Relaxed structures: NaLaTi2O6

In NaLaTi2O6, every Ti atom was replaced by Zr or Hf. Each began in the structure of NaLaTi2O6, and the atoms and the lattice relaxed within its symmetry.

NaLaTi2O6 (R3), relaxed in optB88-vdW (SIESTA):
{"group": "R3", "cell": {"a": 5.506, "c": 13.44}, "sites": [["La", "3a", 0, 0, 0.5073], ["Na", "3a", 0, 0, 0.0064], ["O", "9b", 0.0006, 0.5553, 0.5141], ["O", "9b", 0.0009, 0.4457, 0.0142], ["Ti", "3a", 0, 0, 0.258], ["Ti", "3a", 0, 0, 0.7568]]}

NaLaZr2O6 (R3), relaxed in r2SCAN (GPAW):
{"group": "R3", "cell": {"a": 5.745, "c": 14.211}, "sites": [["La", "3a", 0, 0, 0.4963], ["Na", "3a", 0, 0, 0.9932], ["O", "9b", 0.0062, 0.5917, 0.5167], ["O", "9b", 0.0111, 0.4297, 0.0188], ["Zr", "3a", 0, 0, 0.2595], ["Zr", "3a", 0, 0, 0.7577]]}

NaLaZr2O6 (R3), relaxed in r2SCAN-L (VASP):
{"group": "R3", "cell": {"a": 5.749, "c": 14.253}, "sites": [["La", "3a", 0, 0, 0.505], ["Na", "3a", 0, 0, 0.0103], ["O", "9b", 0.0802, 0.7391, 0.8159], ["O", "9b", 0.0931, 0.3459, 0.3138], ["Zr", "3a", 0, 0, 0.2422], ["Zr", "3a", 0, 0, 0.7402]]}

NaLaHf2O6 (R3), relaxed in PBEsol (VASP):
{"group": "R3", "cell": {"a": 5.689, "c": 14.009}, "sites": [["Hf", "3a", 0, 0, 0.2411], ["Hf", "3a", 0, 0, 0.7396], ["La", "3a", 0, 0, 0.5019], ["Na", "3a", 0, 0, 0.0012], ["O", "9b", 0.0823, 0.744, 0.8183], ["O", "9b", 0.0983, 0.3434, 0.316]]}

NaLaHf2O6 (R3), relaxed in r2SCAN (GPAW):
{"group": "R3", "cell": {"a": 5.727, "c": 14.084}, "sites": [["Hf", "3a", 0, 0, 0.2409], ["Hf", "3a", 0, 0, 0.739], ["La", "3a", 0, 0, 0.4989], ["Na", "3a", 0, 0, 0.0011], ["O", "9b", 0.0826, 0.7448, 0.8185], ["O", "9b", 0.0958, 0.3411, 0.3171]]}

NaLaHf2O6 (R3), relaxed in r2SCAN-L (VASP):
{"group": "R3", "cell": {"a": 5.71, "c": 14.016}, "sites": [["Hf", "3a", 0, 0, 0.2405], ["Hf", "3a", 0, 0, 0.7383], ["La", "3a", 0, 0, 0.4948], ["Na", "3a", 0, 0, 0.9962], ["O", "9b", 0.0822, 0.7461, 0.8199], ["O", "9b", 0.0929, 0.338, 0.3191]]}

NaLaHf2O6 (R3), relaxed in optB88-vdW (SIESTA):
{"group": "R3", "cell": {"a": 5.756, "c": 14.08}, "sites": [["Hf", "3a", 0, 0, 0.2613], ["Hf", "3a", 0, 0, 0.7591], ["La", "3a", 0, 0, 0.5046], ["Na", "3a", 0, 0, 0.0025], ["O", "9b", 0.0034, 0.5873, 0.5139], ["O", "9b", 0.0055, 0.4272, 0.0147]]}

NaLaZr2O6 (R3), held on the lattice of NaLaTi2O6, relaxed in PBEsol (VASP):
{"group": "R3", "cell": {"a": 5.452, "c": 13.315}, "sites": [["La", "3a", 0, 0, 0.5016], ["Na", "3a", 0, 0, 0.9903], ["O", "9b", 0.0155, 0.5984, 0.5174], ["O", "9b", 0.0176, 0.4003, 0.0191], ["Zr", "3a", 0, 0, 0.2585], ["Zr", "3a", 0, 0, 0.7532]]}

NaLaZr2O6 (R3), held on the lattice of NaLaTi2O6, relaxed in r2SCAN (GPAW):
{"group": "R3", "cell": {"a": 5.479, "c": 13.398}, "sites": [["La", "3a", 0, 0, 0.5039], ["Na", "3a", 0, 0, 0.9922], ["O", "9b", 0.0119, 0.5939, 0.5168], ["O", "9b", 0.0123, 0.402, 0.0174], ["Zr", "3a", 0, 0, 0.2598], ["Zr", "3a", 0, 0, 0.7549]]}
